Relaxed point defects in Ga2ZnS4 (Pnma)

Each is one defect in a periodic cell, named by the atoms that it adds and removes. Nearby atoms may have rearranged, and its site needn't be the most stable one. Unless it was free, the lattice is the bulk crystal's, which may come from another functional.

P in place of one S atom (Ga16PS31Zn8, charge -1), relaxed in r2SCAN:
56
Lattice="6.3 -7.3618 0 -6.3 -7.3618 0 0 0 -13.0292" pbc="T T T"
S -1.311 -10.913 -11.911
Ga 0.995 -10.928 -11.853
S -1.293 -7.504 -11.891
S -1.319 -3.586 -11.918
Ga 0.993 -3.538 -11.867
Ga -5.44 -7.553 -11.838
P 4.869 -7.638 -11.835
Ga 1.019 -7.499 -11.845
Zn 4.322 -5.59 -11.079
Zn -2.053 -5.539 -10.997
S -4.269 -9.22 -10.899
S 1.832 -5.505 -10.852
S 1.932 -9.223 -10.81
S -4.442 -5.531 -10.846
S -1.289 -12.844 -8.667
S -1.162 -9.177 -8.66
S -1.296 -5.509 -8.674
S -1.158 -1.824 -8.678
Zn 1.119 -12.861 -8.575
Zn 1.124 -5.497 -8.575
Ga -2.131 -10.889 -7.653
Ga 4.174 -7.465 -7.68
Ga -2.136 -3.523 -7.668
S 1.856 -10.901 -7.628
S -4.448 -7.456 -7.617
Ga -2.143 -7.481 -7.649
S 1.863 -7.455 -7.635
S 1.857 -3.542 -7.621
Ga 2.137 -11.167 -5.362
S -1.86 -11.146 -5.38
S -1.864 -7.233 -5.376
Ga 2.14 -7.208 -5.364
S 4.445 -7.237 -5.4
S -1.854 -3.797 -5.402
Ga 2.133 -3.797 -5.351
Ga -4.174 -7.205 -5.343
Zn -1.125 -1.838 -4.463
Zn -1.126 -9.191 -4.436
S 1.164 -12.858 -4.332
S 1.291 -9.187 -4.341
S 1.164 -5.51 -4.346
S 1.291 -1.826 -4.33
S -1.86 -9.2 -2.15
S 4.441 -9.216 -2.204
S -1.977 -5.54 -2.168
S 4.36 -5.511 -2.234
Zn -4.304 -9.167 -1.983
Zn 2.055 -9.208 -2.019
Ga -1.027 -3.811 -1.166
Ga -1.02 -11.197 -1.148
S 1.297 -11.158 -1.1
S -5.021 -7.227 -1.097
Ga -1.012 -7.229 -1.126
S 1.3 -7.25 -1.095
S 1.282 -3.805 -1.121
Ga 5.22 -7.188 -1.019

P in place of one S atom (Ga16PS31Zn8, charge +1), relaxed in r2SCAN:
56
Lattice="6.3 -7.3618 0 -6.3 -7.3618 0 0 0 -13.0292" pbc="T T T"
S -1.627 -10.993 -12.049
S 4.915 -7.525 -12.031
S -1.627 -7.419 -12.046
S -1.39 -3.525 -12.034
Ga -5.366 -7.515 -11.857
Ga 0.93 -3.524 -11.856
Ga 0.631 -10.863 -11.638
Ga 0.632 -7.54 -11.636
Zn 4.081 -5.623 -11.119
Zn -2.22 -5.425 -11.117
S -4.599 -5.499 -10.817
S 1.7 -5.541 -10.819
S -4.506 -9.201 -10.725
P 0.932 -9.202 -9.958
S -1.179 -9.202 -9.158
S -1.387 -1.844 -8.856
S -1.289 -12.97 -8.808
S -1.287 -5.44 -8.806
Zn 1.15 -12.953 -8.524
Zn 1.153 -5.445 -8.525
Ga -1.975 -11.006 -7.8
Ga -1.975 -7.4 -7.795
S -4.275 -7.526 -7.656
Ga 4.096 -7.523 -7.689
Ga -2.204 -3.527 -7.689
S 2.024 -3.504 -7.663
S 1.791 -11.001 -7.477
S 1.792 -7.396 -7.476
S -1.624 -11.134 -5.548
S -1.626 -7.274 -5.542
S 4.561 -7.243 -5.466
S -1.739 -3.806 -5.465
Ga -3.956 -7.24 -5.378
Ga 2.346 -3.789 -5.385
Ga 2.264 -11.219 -5.229
Ga 2.264 -7.168 -5.229
Zn -0.923 -9.205 -4.507
Zn -0.993 -1.843 -4.539
S 1.451 -1.836 -4.366
S 1.366 -5.412 -4.252
S 1.366 -12.974 -4.248
S 1.452 -9.195 -4.222
S -1.818 -5.527 -2.35
S -1.762 -9.209 -2.259
S 4.532 -9.209 -2.25
S 4.473 -5.531 -2.345
Zn -4.186 -9.204 -2.029
Zn 2.122 -9.204 -1.897
Ga -0.976 -11.203 -1.218
Ga -0.974 -7.213 -1.216
Ga 5.362 -7.222 -1.242
Ga -0.938 -3.832 -1.244
S -4.934 -7.251 -1.072
S 1.366 -3.794 -1.069
S 1.309 -11.079 -0.821
S 1.309 -7.33 -0.819

P in place of one S atom (Ga16PS31Zn8, atomic moments summing to 0.5 μB), relaxed in r2SCAN:
56
Lattice="6.3 -7.3618 0 -6.3 -7.3618 0 0 0 -13.0292" pbc="T T T"
S -1.283 -10.921 -11.903
Ga 1.039 -10.884 -11.866
Ga -5.306 -7.512 -11.888
S -1.278 -7.485 -11.9
Ga 1.045 -7.514 -11.869
S 4.972 -7.489 -11.916
S -1.333 -3.556 -11.919
Ga 0.991 -3.527 -11.888
Zn -2.04 -5.532 -10.994
Zn 4.26 -5.514 -10.994
S -4.327 -9.201 -10.87
S -4.45 -5.561 -10.877
S 1.851 -5.475 -10.878
P 2.077 -9.2 -10.707
S -1.28 -12.888 -8.688
S -1.138 -9.203 -8.699
S -1.28 -5.517 -8.689
S -1.107 -1.842 -8.654
Zn 1.138 -12.898 -8.582
Zn 1.14 -5.498 -8.583
Ga -2.111 -10.904 -7.673
S 1.873 -10.93 -7.656
Ga -2.11 -7.501 -7.672
S 1.874 -7.466 -7.657
Ga 4.185 -7.505 -7.665
Ga -2.116 -3.541 -7.664
S -4.418 -7.488 -7.65
S 1.88 -3.545 -7.65
S -1.85 -11.165 -5.399
Ga 2.132 -11.186 -5.377
Ga -4.161 -7.219 -5.379
S -1.852 -7.243 -5.397
Ga 2.13 -7.215 -5.377
S 4.438 -7.24 -5.392
S -1.86 -3.806 -5.392
Ga 2.141 -3.818 -5.38
Zn -1.122 -9.204 -4.47
Zn -1.117 -1.842 -4.48
S 1.151 -12.886 -4.367
S 1.291 -9.201 -4.362
S 1.151 -5.513 -4.368
S 1.298 -1.839 -4.356
S -1.854 -9.206 -2.165
S 4.434 -9.205 -2.18
S -2 -5.543 -2.169
S 4.3 -5.506 -2.171
Zn 2.019 -9.203 -2.055
Zn -4.273 -9.203 -2.044
Ga 5.26 -7.218 -1.162
Ga -1.041 -3.829 -1.163
Ga -1.006 -11.185 -1.14
S 1.303 -11.164 -1.121
S -5.034 -7.245 -1.13
Ga -1.006 -7.225 -1.138
S 1.303 -7.239 -1.125
S 1.266 -3.799 -1.128
